Relaxed structures from a DFT study of Ti at the coincidence interface of Cu(111) with N-terminated wurtzite AlN(000-1)

They can include metastable forms and reference structures, such as a clean host or a free molecule. Learned potentials proposed many of the starting structures, and made any amorphous part.

A periodic cell (Al36Cu87N36Ti, net moment 0.5 μB), relaxed in r2SCAN with the first 31 atoms held:
160
Lattice="8.849 2.1896 0 -6.3207 6.5687 0 0 0 24.7168" pbc="T T T"
N 1.268 1.197 20.802
N 4.221 1.946 20.802
N 7.165 2.668 20.793
N -0.849 3.388 20.788
N 2.096 4.128 20.802
N 5.052 4.867 20.788
N -2.939 5.585 20.788
N -0.002 6.317 20.793
N 2.95 7.044 20.793
Al 0.83 2.898 21.421
Al 3.788 3.657 21.421
Al -4.21 4.382 21.43
Al 6.73 4.368 21.43
Al -1.256 5.09 21.43
Al 1.677 5.837 21.444
Al -3.354 7.285 21.421
Al -0.411 8.023 21.444
Al 2.526 8.738 21.444
Cu -1.247 3.169 23.728
Cu 5.062 5.321 23.728
Cu -2.551 5.35 23.728
Cu -0.003 0.985 23.821
Cu 6.315 3.136 23.768
Cu 0.018 5.347 23.768
Cu 2.548 5.335 23.821
Cu -5.069 5.356 23.768
Cu -1.281 7.52 23.821
Cu 1.264 7.533 23.75
Cu 2.514 0.971 23.884
Cu 3.793 3.137 23.884
Cu 1.278 3.162 23.884
Cu -3.799 4.604 1.115
Cu -1.265 4.617 1.117
Cu 6.329 4.605 1.115
Cu -0.009 2.423 1.165
Cu 2.53 2.419 1.21
Cu 5.072 2.411 1.183
Cu 7.584 2.411 1.158
Cu 1.266 4.625 1.18
Cu 3.803 4.613 1.17
Cu -5.071 6.791 1.179
Cu -2.528 6.789 1.166
Cu 0.008 6.801 1.157
Cu 2.525 6.802 1.159
Cu -1.272 1.683 3.206
Cu 1.255 1.684 3.222
Cu 3.798 1.68 3.227
Cu 6.325 1.679 3.223
Cu -2.529 3.873 3.181
Cu -0.008 3.874 3.204
Cu 2.53 3.88 3.227
Cu 5.061 3.88 3.213
Cu -3.79 6.059 3.205
Cu -1.261 6.059 3.204
Cu 1.266 6.066 3.219
Cu 3.799 6.071 3.21
Cu 2.526 8.251 3.218
Cu -0.005 0.951 5.27
Cu 2.517 0.954 5.268
Cu -1.268 3.145 5.267
Cu 1.266 3.147 5.267
Cu 3.797 3.138 5.28
Cu 6.32 3.137 5.274
Cu -5.054 5.335 5.276
Cu -2.531 5.326 5.264
Cu -0.001 5.327 5.264
Cu 2.539 5.334 5.273
Cu 5.062 5.33 5.276
Cu -1.266 7.516 5.274
Cu 1.272 7.518 5.273
Cu 0.018 2.407 7.303
Cu 2.52 2.409 7.337
Cu 5.066 2.399 7.348
Cu 7.603 2.404 7.323
Cu -3.808 4.581 7.334
Cu -1.28 4.615 7.332
Cu 1.267 4.603 7.316
Cu 3.801 4.572 7.337
Cu 6.338 4.582 7.333
Cu -5.058 6.777 7.342
Cu -2.559 6.802 7.306
Cu 0.006 6.796 7.303
Cu 2.529 6.769 7.33
Cu -0.022 3.872 9.336
Cu -1.284 6.191 9.329
Cu 1.305 1.619 9.428
Cu -1.175 1.666 9.387
Cu 3.802 1.733 9.424
Cu 6.389 1.734 9.394
Cu -2.567 3.827 9.388
Cu 2.474 3.849 9.42
Cu 5.096 3.866 9.435
Cu -3.772 5.988 9.417
Cu 3.728 5.983 9.399
Cu 1.188 6.052 9.403
Cu 2.559 8.172 9.391
Cu 0.111 0.721 11.403
Cu 2.74 0.754 11.416
Cu -2.238 2.368 11.403
Cu 0.935 3.082 11.403
Cu 3.784 3.322 11.415
Cu -3.947 4.432 11.4
Ti -1.3 4.842 11.407
Cu 2.269 5.308 11.415
Cu -1.111 7.682 11.398
Cu 1.284 7.492 11.471
N 8.816 2.197 13.238
N 1.706 5.845 13.246
N -0.436 7.982 13.245
N 0.834 2.929 13.335
N 3.79 3.632 13.322
N -4.195 4.38 13.302
N 6.725 4.384 13.31
N -1.256 5.079 13.281
N -3.382 7.287 13.344
Al 7.129 2.666 13.825
Al 2.966 7.072 13.826
Al 1.25 1.212 13.87
Al 4.208 1.933 13.88
Al -0.842 3.347 13.924
Al 2.113 4.131 13.881
Al 5.038 4.86 13.863
Al -2.971 5.6 13.899
Al 0.033 6.316 13.867
N 1.254 1.208 15.782
N 4.215 1.935 15.788
N 7.15 2.663 15.751
N -0.849 3.395 15.803
N 2.104 4.133 15.788
N 5.048 4.86 15.781
N -2.94 5.587 15.79
N 0.004 6.308 15.764
N 2.949 7.057 15.751
Al 0.845 2.911 16.389
Al 3.791 3.641 16.381
Al 6.727 4.361 16.377
Al -1.26 5.101 16.394
Al 1.695 5.837 16.377
Al 4.63 6.563 16.373
Al -3.377 7.293 16.381
Al -0.422 8.015 16.376
Al 2.515 8.752 16.369
N 0.842 2.909 18.292
N 3.789 3.641 18.289
N 6.736 4.365 18.281
N -1.26 5.1 18.288
N 1.687 5.834 18.28
N 4.632 6.565 18.278
N -3.372 7.291 18.288
N -0.421 8.015 18.28
N 2.522 8.75 18.277
Al 1.261 1.203 18.891
Al 4.216 1.938 18.89
Al 7.16 2.665 18.888
Al -0.848 3.391 18.883
Al 2.104 4.13 18.892
Al 5.052 4.862 18.881
Al -2.948 5.587 18.883
Al 0.003 6.316 18.891
Al 2.949 7.05 18.887

A periodic cell (Al36Cu87N36Ti), relaxed in r2SCAN with the first 31 atoms held:
160
Lattice="8.849 2.1896 0 -6.3207 6.5687 0 0 0 24.7168" pbc="T T T"
N 1.268 1.197 20.802
N 4.221 1.946 20.802
N 7.165 2.668 20.793
N -0.849 3.388 20.788
N 2.096 4.128 20.802
N 5.052 4.867 20.788
N -2.939 5.585 20.788
N -0.002 6.317 20.793
N 2.95 7.044 20.793
Al 0.83 2.898 21.421
Al 3.788 3.657 21.421
Al -4.21 4.382 21.43
Al 6.73 4.368 21.43
Al -1.256 5.09 21.43
Al 1.677 5.837 21.444
Al -3.354 7.285 21.421
Al -0.411 8.023 21.444
Al 2.526 8.738 21.444
Cu -1.247 3.169 23.728
Cu 5.062 5.321 23.728
Cu -2.551 5.35 23.728
Cu -0.003 0.985 23.821
Cu 6.315 3.136 23.768
Cu 0.018 5.347 23.768
Cu 2.548 5.335 23.821
Cu -5.069 5.356 23.768
Cu -1.281 7.52 23.821
Cu 1.264 7.533 23.75
Cu 2.514 0.971 23.884
Cu 3.793 3.137 23.884
Cu 1.278 3.162 23.884
Cu -3.8 4.605 1.123
Cu -1.268 4.619 1.124
Cu 6.327 4.608 1.124
Cu -0.01 2.427 1.175
Cu 2.527 2.421 1.212
Cu 5.07 2.413 1.187
Cu 7.583 2.414 1.166
Cu 1.262 4.628 1.187
Cu 3.801 4.615 1.175
Cu -5.072 6.791 1.186
Cu -2.531 6.79 1.175
Cu 0.005 6.803 1.167
Cu 2.522 6.804 1.166
Cu -1.275 1.691 3.22
Cu 1.255 1.685 3.232
Cu 3.794 1.685 3.233
Cu 6.32 1.687 3.235
Cu -2.533 3.877 3.197
Cu -0.014 3.882 3.223
Cu 2.523 3.884 3.232
Cu 5.059 3.884 3.224
Cu -3.794 6.058 3.223
Cu -1.267 6.061 3.22
Cu 1.26 6.071 3.234
Cu 3.794 6.072 3.22
Cu 2.521 8.255 3.234
Cu -0.011 0.963 5.285
Cu 2.516 0.953 5.28
Cu 3.792 3.145 5.28
Cu -1.277 3.156 5.297
Cu 1.258 3.153 5.282
Cu 6.32 3.154 5.298
Cu -5.061 5.33 5.297
Cu -2.538 5.326 5.296
Cu -0.013 5.339 5.298
Cu 2.53 5.34 5.285
Cu 5.061 5.339 5.296
Cu -1.272 7.52 5.284
Cu 1.258 7.527 5.292
Cu 0.008 2.429 7.333
Cu 2.521 2.413 7.335
Cu 5.063 2.403 7.336
Cu 1.26 4.62 7.337
Cu 3.792 4.582 7.333
Cu -5.08 6.785 7.336
Cu -2.556 6.797 7.334
Cu 7.595 2.408 7.352
Cu -3.795 4.575 7.4
Cu -1.298 4.613 7.403
Cu 6.336 4.621 7.399
Cu -0.012 6.81 7.353
Cu 2.508 6.779 7.353
Cu -1.154 1.672 9.399
Cu 1.282 1.665 9.411
Cu 3.792 1.714 9.411
Cu 5.076 3.849 9.388
Cu 0.005 3.904 9.389
Cu 2.495 3.861 9.411
Cu 3.721 5.966 9.401
Cu -3.831 6.056 9.387
Cu -1.32 6.168 9.402
Cu 6.382 1.766 9.453
Cu 1.152 6.077 9.454
Cu 2.562 8.151 9.453
Ti -2.533 3.873 9.823
Cu 0.101 0.754 11.434
Cu 2.682 0.845 11.405
Cu 1.086 3.062 11.405
Cu 3.807 3.339 11.405
Cu 6.435 3.895 11.424
Cu -4.473 4.86 11.422
Cu -0.7 5.067 11.424
Cu 2.3 5.344 11.435
Cu -1.15 7.715 11.436
Cu 1.257 7.522 11.566
N 8.82 2.189 13.264
N 0.846 2.904 13.318
N 3.785 3.637 13.317
N 6.714 4.349 13.269
N -4.218 4.401 13.269
N -1.235 5.084 13.269
N 1.707 5.848 13.262
N -3.371 7.293 13.317
N -0.417 7.987 13.262
Al -0.857 3.37 13.819
Al 5.04 4.878 13.819
Al -2.923 5.585 13.819
Al 1.265 1.205 13.879
Al 4.213 1.938 13.879
Al 7.137 2.666 13.873
Al 2.104 4.124 13.879
Al 0.011 6.292 13.874
Al 2.962 7.066 13.874
N 1.26 1.2 15.784
N 4.219 1.936 15.784
N 7.155 2.659 15.775
N -0.85 3.384 15.754
N 2.103 4.131 15.784
N 5.049 4.866 15.754
N -2.938 5.585 15.753
N 0.009 6.311 15.775
N 2.947 7.055 15.775
Al 0.835 2.909 16.367
Al 3.795 3.645 16.367
Al -4.207 4.377 16.358
Al 6.73 4.371 16.359
Al -1.262 5.088 16.359
Al 1.691 5.832 16.384
Al -3.368 7.282 16.367
Al -0.423 8.011 16.384
Al 2.522 8.752 16.383
N 0.841 2.908 18.282
N 3.791 3.642 18.282
N 6.736 4.367 18.272
N -1.26 5.095 18.272
N 1.688 5.831 18.287
N 4.636 6.565 18.272
N -3.369 7.288 18.282
N -0.422 8.015 18.287
N 2.524 8.75 18.287
Al 1.265 1.204 18.885
Al 4.215 1.939 18.885
Al 7.159 2.668 18.884
Al -0.848 3.391 18.874
Al 2.104 4.126 18.885
Al 5.054 4.862 18.875
Al -2.943 5.585 18.875
Al 0 6.312 18.884
Al 2.952 7.048 18.884

A slab (Al36Cu88N36Ti, net moment 1.8 μB), relaxed in r2SCAN with the first 31 atoms held:
161
Lattice="8.849 2.1896 0 -6.3207 6.5687 0 0 0 35.87" pbc="T T F"
N 1.267 1.196 14.029
N 4.219 1.945 14.029
N 7.164 2.667 14.021
N -0.851 3.387 14.015
N 2.095 4.127 14.029
N 5.051 4.865 14.015
N -2.94 5.584 14.015
N -0.003 6.316 14.021
N 2.949 7.043 14.021
Al 0.829 2.896 14.648
Al 3.787 3.656 14.648
Al -3.355 7.284 14.648
Al -4.211 4.38 14.658
Al 6.729 4.367 14.658
Al -1.257 5.089 14.658
Al 1.676 5.836 14.672
Al -0.412 8.021 14.672
Al 2.525 8.737 14.672
Cu -0.004 0.984 17.049
Cu 6.314 3.134 16.995
Cu -1.249 3.168 16.955
Cu -2.552 5.348 16.955
Cu 0.017 5.346 16.995
Cu 2.546 5.334 17.049
Cu 5.061 5.319 16.955
Cu -5.071 5.355 16.995
Cu -1.282 7.519 17.049
Cu 1.263 7.531 16.978
Cu 2.513 0.97 17.111
Cu 3.792 3.136 17.111
Cu 1.276 3.161 17.111
Ti -4.642 6.074 5.498
N -4.246 4.513 6.435
N -6.174 6.516 6.431
N -3.474 7.184 6.436
N -2.101 2.188 6.553
N 0.851 2.9 6.563
N -1.258 5.096 6.625
N 1.698 5.831 6.562
N -0.421 8.007 6.553
N 3.777 3.643 6.686
Al 4.231 1.879 7.002
Al 7.145 2.671 6.96
Al -0.819 3.388 6.985
Al 2.023 4.15 7.045
Al 5.101 4.894 7
Al 0.024 6.308 6.986
Al 1.231 1.334 7.222
Al -2.834 5.552 7.229
Al 2.852 6.954 7.22
N 7.195 2.656 8.947
N 4.185 1.922 8.955
N -0.841 3.394 9.018
N 2.111 4.124 9.026
N 5.038 4.883 8.954
N 0.001 6.315 9.016
N 1.268 1.191 9.069
N -2.963 5.59 9.072
N 2.96 7.056 9.067
Al 6.745 4.364 9.515
Al -0.416 8.019 9.519
Al 0.834 2.928 9.594
Al 3.79 3.64 9.559
Al -1.237 5.091 9.584
Al 1.668 5.817 9.592
Al 4.634 6.549 9.641
Al -3.365 7.298 9.646
Al 2.511 8.753 9.637
N 0.843 2.906 11.524
N 3.796 3.638 11.497
N 6.731 4.362 11.477
N -1.263 5.097 11.515
N 1.687 5.829 11.52
N 4.635 6.558 11.534
N -3.367 7.293 11.541
N -0.426 8.025 11.48
N 2.523 8.75 11.536
Al 1.261 1.208 12.114
Al 4.226 1.944 12.102
Al 7.149 2.669 12.091
Al -0.853 3.387 12.077
Al 2.107 4.126 12.095
Al 5.06 4.849 12.092
Al -2.939 5.582 12.103
Al -0.003 6.322 12.083
Al 2.944 7.043 12.109
Cu -0.009 2.426 19.12
Cu 5.068 2.409 19.133
Cu 7.581 2.412 19.109
Cu -3.803 4.605 19.063
Cu -1.267 4.618 19.062
Cu 1.264 4.627 19.133
Cu 3.799 4.612 19.121
Cu 6.326 4.604 19.062
Cu -5.075 6.793 19.132
Cu -2.533 6.79 19.121
Cu 0.005 6.802 19.11
Cu 2.52 6.804 19.11
Cu 2.526 2.42 19.165
Cu -2.535 3.874 21.124
Cu -1.278 1.681 21.159
Cu 1.25 1.683 21.188
Cu 3.792 1.68 21.189
Cu 6.319 1.68 21.183
Cu -0.012 3.879 21.163
Cu 2.523 3.882 21.189
Cu 5.056 3.876 21.165
Cu -3.8 6.058 21.164
Cu -1.264 6.059 21.16
Cu 1.259 6.071 21.183
Cu 3.787 6.072 21.16
Cu 2.516 8.252 21.182
Cu -0.018 0.952 23.242
Cu 2.514 0.951 23.24
Cu -1.278 3.143 23.21
Cu 3.789 3.141 23.239
Cu 6.312 3.138 23.24
Cu 1.255 3.15 23.239
Cu -5.071 5.336 23.242
Cu -2.535 5.33 23.211
Cu -0.005 5.337 23.242
Cu 2.522 5.343 23.242
Cu 5.049 5.338 23.211
Cu -1.267 7.516 23.242
Cu 1.255 7.523 23.258
Cu -0.013 2.412 25.276
Cu 2.516 2.409 25.297
Cu 5.053 2.401 25.312
Cu 7.575 2.397 25.327
Cu -3.801 4.602 25.273
Cu -1.275 4.594 25.272
Cu 1.254 4.612 25.313
Cu 3.784 4.6 25.277
Cu 6.305 4.6 25.271
Cu -5.08 6.784 25.314
Cu -2.542 6.784 25.28
Cu -0.004 6.796 25.33
Cu 2.505 6.793 25.329
Cu -1.299 1.677 27.309
Cu 1.234 1.681 27.338
Cu 3.786 1.655 27.339
Cu -2.539 3.863 27.328
Cu -0.015 3.853 27.346
Cu 2.532 3.88 27.338
Cu 5.037 3.875 27.345
Cu -1.266 6.032 27.315
Cu 3.793 6.074 27.311
Cu -3.792 6.055 27.353
Cu 6.302 1.707 27.454
Cu 1.228 6.033 27.459
Cu 2.547 8.235 27.457
Cu 2.438 0.938 29.336
Cu -0.145 1.123 29.327
Cu 3.834 3.079 29.335
Cu 1.279 3.217 29.335
Cu -3.825 4.577 29.308
Cu -1.265 4.609 29.308
Cu 6.328 4.567 29.308
Cu 2.73 5.359 29.328
Cu -1.356 7.315 29.328
Cu 1.25 7.52 29.381

A slab (Al36Cu87N36Ti, net moment 1.8 μB), relaxed in r2SCAN with the first 31 atoms held:
160
Lattice="8.849 2.1896 0 -6.3207 6.5687 0 0 0 35.87" pbc="T T F"
N 1.267 1.196 14.029
N 4.219 1.945 14.029
N 7.164 2.667 14.021
N -0.851 3.387 14.015
N 2.095 4.127 14.029
N 5.051 4.865 14.015
N -2.94 5.584 14.015
N -0.003 6.316 14.021
N 2.949 7.043 14.021
Al 0.829 2.896 14.648
Al 3.787 3.656 14.648
Al -3.355 7.284 14.648
Al -4.211 4.38 14.658
Al 6.729 4.367 14.658
Al -1.257 5.089 14.658
Al 1.676 5.836 14.672
Al -0.412 8.021 14.672
Al 2.525 8.737 14.672
Cu -0.004 0.984 17.049
Cu 6.314 3.134 16.995
Cu -1.249 3.168 16.955
Cu -2.552 5.348 16.955
Cu 0.017 5.346 16.995
Cu 2.546 5.334 17.049
Cu 5.061 5.319 16.955
Cu -5.071 5.355 16.995
Cu -1.282 7.519 17.049
Cu 1.263 7.531 16.978
Cu 2.513 0.97 17.111
Cu 3.792 3.136 17.111
Cu 1.276 3.161 17.111
Ti 1.264 7.526 5.498
N 1.647 5.978 6.43
N -0.281 7.982 6.435
N 2.419 8.65 6.435
N 0.831 2.911 6.553
N 3.799 3.646 6.552
N 6.739 4.376 6.624
N -1.262 5.111 6.563
N 4.625 6.568 6.563
N -3.369 7.274 6.686
Al 1.207 1.227 7.002
Al 4.253 1.981 7.002
Al -0.851 3.42 6.985
Al 2.11 4.108 6.96
Al 5.049 4.88 6.985
Al -2.93 5.501 7.044
Al 7.133 2.784 7.228
Al -0.095 6.223 7.221
Al 3.075 7.008 7.22
N 2.097 4.158 8.949
N 1.248 1.178 8.955
N 4.239 1.919 8.955
N -0.844 3.396 9.017
N 5.054 4.857 9.017
N -2.952 5.592 9.025
N 7.165 2.652 9.072
N 0.01 6.326 9.068
N 2.933 7.05 9.067
Al 0.843 2.914 9.52
Al 3.786 3.644 9.52
Al -2.116 2.206 9.584
Al -4.197 4.361 9.589
Al -1.277 5.081 9.589
Al 1.689 5.813 9.637
Al -6.313 6.564 9.644
Al -3.372 7.288 9.559
Al -0.434 8.018 9.644
N 0.849 2.903 11.484
N 3.784 3.633 11.484
N 6.738 4.367 11.515
N -1.262 5.098 11.516
N 1.686 5.825 11.536
N 4.633 6.563 11.516
N -3.372 7.297 11.498
N -0.427 8.018 11.537
N 2.53 8.752 11.537
Al 1.27 1.213 12.102
Al 4.205 1.944 12.102
Al 7.159 2.673 12.109
Al -0.839 3.389 12.077
Al 2.106 4.114 12.095
Al 5.048 4.854 12.078
Al -2.948 5.589 12.084
Al -0.004 6.309 12.109
Al 2.955 7.044 12.109
Cu -0.01 2.426 19.12
Cu 5.068 2.408 19.133
Cu 7.581 2.411 19.11
Cu -3.805 4.604 19.06
Cu -1.266 4.619 19.06
Cu 1.264 4.627 19.134
Cu 3.799 4.611 19.12
Cu 6.325 4.603 19.059
Cu -5.076 6.792 19.133
Cu -2.533 6.789 19.12
Cu 0.005 6.802 19.111
Cu 2.518 6.804 19.111
Cu 2.526 2.419 19.166
Cu -2.535 3.874 21.114
Cu -1.278 1.68 21.159
Cu 1.249 1.683 21.188
Cu 3.793 1.678 21.188
Cu 6.319 1.679 21.186
Cu -0.013 3.881 21.166
Cu 2.523 3.884 21.189
Cu 5.058 3.876 21.164
Cu -3.802 6.057 21.164
Cu -1.263 6.06 21.16
Cu 1.259 6.071 21.186
Cu 3.785 6.073 21.159
Cu 2.515 8.253 21.186
Cu -0.02 0.95 23.248
Cu 2.515 0.951 23.236
Cu -1.282 3.142 23.201
Cu 3.788 3.143 23.235
Cu 6.312 3.137 23.244
Cu 1.253 3.15 23.237
Cu -5.073 5.336 23.245
Cu -2.532 5.327 23.201
Cu -0.004 5.339 23.246
Cu 2.521 5.346 23.248
Cu 5.05 5.341 23.2
Cu -1.265 7.516 23.248
Cu 1.254 7.524 23.266
Cu -0.036 2.412 25.27
Cu 2.516 2.408 25.291
Cu 5.051 2.398 25.31
Cu 7.565 2.388 25.344
Cu -3.792 4.614 25.265
Cu -1.267 4.578 25.267
Cu 1.258 4.609 25.312
Cu 3.795 4.616 25.269
Cu 6.289 4.599 25.265
Cu -5.081 6.787 25.311
Cu -2.532 6.764 25.27
Cu 0.008 6.791 25.347
Cu 2.503 6.804 25.346
Cu -1.389 1.639 27.307
Cu 3.778 1.598 27.302
Cu 1.189 1.715 27.302
Cu -2.539 3.864 27.312
Cu 2.584 3.901 27.301
Cu -1.188 5.973 27.309
Cu 3.807 6.172 27.307
Cu 0.042 3.845 27.359
Cu 5.002 3.83 27.357
Cu -3.813 6.108 27.358
Cu 6.266 1.635 27.516
Cu 1.309 6.038 27.516
Cu 2.502 8.301 27.513
Cu -0.283 1.996 29.323
Cu 6.056 4.624 29.35
Cu -3.645 4.795 29.349
Cu 3.564 5.035 29.322
Cu -2.047 6.751 29.325
Cu 2.05 1.007 29.372
Cu 3.969 2.698 29.372
Cu 1.542 3.512 29.372
Cu -1.177 4.357 29.35

A slab (Al36Cu88N36, net moment 5.9 μB), relaxed in r2SCAN with the first 31 atoms held:
160
Lattice="8.849 2.1896 0 -6.3207 6.5687 0 0 0 35.87" pbc="T T F"
N 1.267 1.196 14.029
N 4.219 1.945 14.029
N 7.164 2.667 14.021
N -0.851 3.387 14.015
N 2.095 4.127 14.029
N 5.051 4.865 14.015
N -2.94 5.584 14.015
N -0.003 6.316 14.021
N 2.949 7.043 14.021
Al 0.829 2.896 14.648
Al 3.787 3.656 14.648
Al -3.355 7.284 14.648
Al -4.211 4.38 14.658
Al 6.729 4.367 14.658
Al -1.257 5.089 14.658
Al 1.676 5.836 14.672
Al -0.412 8.021 14.672
Al 2.525 8.737 14.672
Cu -0.004 0.984 17.049
Cu 6.314 3.134 16.995
Cu -1.249 3.168 16.955
Cu -2.552 5.348 16.955
Cu 0.017 5.346 16.995
Cu 2.546 5.334 17.049
Cu 5.061 5.319 16.955
Cu -5.071 5.355 16.995
Cu -1.282 7.519 17.049
Cu 1.263 7.531 16.978
Cu 2.513 0.97 17.111
Cu 3.792 3.136 17.111
Cu 1.276 3.161 17.111
N 3.791 3.639 6.502
N -1.265 5.098 6.502
N 2.527 8.748 6.501
N 0.842 2.909 6.729
N 6.74 4.369 6.729
N 1.685 5.828 6.728
N 4.634 6.558 6.729
N -3.372 7.288 6.729
N -0.423 8.018 6.728
Al 1.205 1.15 7.069
Al 4.193 2.014 7.069
Al 7.239 2.643 7.066
Al -0.863 3.473 7.067
Al 2.183 4.103 7.069
Al 4.997 4.8 7.067
Al -2.874 5.563 7.067
Al -0.059 6.259 7.066
Al 2.929 7.123 7.067
N 1.267 1.209 9.017
N 4.214 1.932 9.017
N 7.157 2.667 9.015
N -0.842 3.389 9.016
N 2.1 4.126 9.017
N 5.058 4.859 9.016
N -2.955 5.588 9.016
N 0.003 6.319 9.015
N 2.949 7.04 9.015
Al 0.842 2.908 9.596
Al 3.79 3.639 9.585
Al 6.74 4.368 9.592
Al -1.264 5.098 9.58
Al 1.685 5.829 9.595
Al 4.634 6.56 9.592
Al -3.372 7.289 9.596
Al -0.423 8.018 9.594
Al 2.527 8.748 9.583
N 0.842 2.907 11.519
N 3.789 3.64 11.512
N 6.738 4.367 11.511
N -1.262 5.097 11.505
N 1.685 5.829 11.515
N 4.634 6.562 11.512
N -3.37 7.29 11.519
N -0.423 8.017 11.515
N 2.526 8.748 11.508
Al 1.263 1.202 12.104
Al 4.215 1.938 12.104
Al 7.162 2.665 12.099
Al -0.847 3.393 12.094
Al 2.103 4.127 12.104
Al 5.054 4.859 12.094
Al -2.946 5.584 12.094
Al -0.001 6.314 12.099
Al 2.949 7.047 12.099
Cu -0.009 2.424 19.119
Cu 5.069 2.408 19.135
Cu 7.582 2.41 19.107
Cu -3.804 4.605 19.064
Cu -1.266 4.617 19.06
Cu 1.265 4.625 19.134
Cu 3.799 4.612 19.123
Cu 6.326 4.603 19.061
Cu -5.074 6.793 19.133
Cu -2.533 6.789 19.121
Cu 0.006 6.801 19.108
Cu 2.521 6.803 19.112
Cu 2.527 2.421 19.166
Cu -2.534 3.873 21.12
Cu -1.277 1.678 21.155
Cu 1.254 1.684 21.191
Cu 3.792 1.68 21.189
Cu 6.323 1.678 21.183
Cu -0.011 3.874 21.161
Cu 2.524 3.886 21.197
Cu 5.056 3.876 21.166
Cu -3.8 6.058 21.168
Cu -1.261 6.058 21.154
Cu 1.263 6.069 21.183
Cu 3.788 6.073 21.168
Cu 2.519 8.252 21.183
Cu -0.017 0.951 23.239
Cu 2.518 0.952 23.249
Cu -1.279 3.135 23.203
Cu 1.256 3.147 23.245
Cu 3.786 3.146 23.244
Cu 6.311 3.138 23.235
Cu -2.528 5.329 23.203
Cu 0.002 5.323 23.226
Cu 5.054 5.339 23.212
Cu -1.265 7.516 23.233
Cu -5.074 5.338 23.253
Cu 2.525 5.349 23.264
Cu 1.264 7.516 23.258
Cu -0.025 2.401 25.282
Cu 2.516 2.411 25.315
Cu 5.048 2.405 25.302
Cu 7.57 2.386 25.309
Cu -3.787 4.623 25.26
Cu -1.262 4.569 25.255
Cu 1.275 4.604 25.328
Cu 3.808 4.622 25.289
Cu 6.301 4.596 25.28
Cu 0.004 6.742 25.283
Cu -5.099 6.793 25.315
Cu -2.522 6.781 25.277
Cu 2.495 6.804 25.395
Cu -1.354 1.618 27.313
Cu 3.793 1.648 27.338
Cu 0.05 3.825 27.338
Cu -2.519 3.878 27.318
Cu 2.63 3.914 27.33
Cu -1.231 5.95 27.306
Cu -3.831 6.149 27.301
Cu 3.852 6.192 27.323
Cu -0.019 8.081 27.299
Cu 1.205 1.713 27.357
Cu 5.065 3.851 27.389
Cu 1.317 5.99 27.644
Cu 2.484 8.288 27.616
Cu 6.555 2.559 29.334
Cu -3.409 5.079 29.341
Cu -1.583 7.076 29.34
Cu 2.314 1.074 29.356
Cu -0.308 1.987 29.374
Cu 4.061 2.886 29.442
Cu 1.532 3.541 29.367
Cu -1.024 4.46 29.358
Cu 6.005 4.877 29.437
Cu 3.481 5.195 29.361
